Relaxed structures: Pnma SnSe(100) on Fm-3m PbTe(111)

2 cells of SnSe(100) on 2 of PbTe(111), with [001] along [10-1]; the film is strained by −0.1% and −3.1% in the plane and +0.9% along its normal. The learned potential PET-MAD placed the film on the substrate, for up to three pairs of terminations. DFT then relaxed up to 6 Å on each side of the interface, with the rest of the substrate held and the rest of the film rigid, and the same atoms of each slab alone.

The interface (12 Pb, 16 Se, 16 Sn and 12 Te atoms), relaxed in r2SCAN+rVV10:
56
Lattice="4.6017 0 0 0 7.9703 0 0 0 60.48" pbc="T T F"
Pb 0.011 0.081 7.92
Te 4.596 2.635 9.405
Te 2.307 6.653 9.389
Pb 2.301 1.402 11.158
Pb 0.008 5.352 11.486
Te 0 0 13.217
Te 2.301 3.985 13.217
Pb 0 2.657 15.096
Pb 2.301 6.642 15.096
Te 2.301 1.328 16.974
Te 0 5.314 16.974
Pb 0 0 18.853
Pb 2.301 3.985 18.853
Te 0 2.657 20.732
Te 2.301 6.642 20.732
Pb 2.301 1.328 22.61
Pb 0 5.314 22.61
Te 4.592 0.027 24.469
Te 2.298 3.987 24.472
Pb 2.316 6.631 26.205
Pb 0.008 2.581 26.514
Te 4.579 5.431 28.225
Te 2.305 1.254 28.272
Pb 2.32 3.919 29.601
Sn 4.484 7.935 31.95
Sn 4.516 3.937 32.206
Se 1.769 5.949 32.426
Se 1.769 1.937 32.467
Se 4.074 7.93 34.712
Se 4.061 3.951 34.864
Sn 2.207 1.919 35.18
Sn 2.197 5.977 35.154
Sn 1.153 3.951 37.88
Sn 1.153 7.937 37.88
Se 3.904 1.949 38.229
Se 3.904 5.935 38.229
Se 1.604 3.94 40.621
Se 1.604 7.925 40.621
Sn 3.452 1.955 40.972
Sn 3.452 5.941 40.972
Sn 4.551 3.95 43.673
Sn 4.551 7.935 43.673
Se 1.8 1.969 44.024
Se 1.8 5.954 44.024
Se 4.102 3.963 46.414
Se 4.102 7.948 46.414
Sn 2.251 1.958 46.764
Sn 2.251 5.943 46.764
Sn 1.209 3.958 49.513
Sn 1.209 7.943 49.513
Se 3.943 1.967 49.831
Se 3.943 5.952 49.831
Se 1.647 3.956 52.227
Se 1.647 7.941 52.227
Sn 3.523 1.963 52.551
Sn 3.523 5.948 52.551

The strained slab of Pnma SnSe(100) alone (16 Se and 16 Sn atoms), relaxed in r2SCAN+rVV10:
32
Lattice="4.6017 0 0 0 7.9703 0 0 0 33.6" pbc="T T F"
Sn 4.485 3.947 6.592
Sn 4.485 7.932 6.592
Se 1.758 1.955 6.916
Se 1.759 5.94 6.916
Se 4.064 3.946 9.284
Se 4.064 7.932 9.283
Sn 2.183 1.954 9.623
Sn 2.183 5.94 9.623
Sn 1.148 3.952 12.354
Sn 1.148 7.937 12.354
Se 3.9 1.95 12.704
Se 3.9 5.935 12.704
Se 1.599 3.941 15.095
Se 1.599 7.926 15.095
Sn 3.448 1.956 15.446
Sn 3.448 5.941 15.446
Sn 4.546 3.95 18.148
Sn 4.546 7.936 18.148
Se 1.795 1.969 18.498
Se 1.795 5.954 18.498
Se 4.098 3.963 20.889
Se 4.098 7.949 20.889
Sn 2.246 1.958 21.238
Sn 2.246 5.943 21.238
Sn 1.205 3.959 23.987
Sn 1.205 7.944 23.987
Se 3.939 1.968 24.305
Se 3.939 5.953 24.305
Se 1.642 3.956 26.702
Se 1.642 7.941 26.702
Sn 3.519 1.963 27.025
Sn 3.519 5.948 27.025
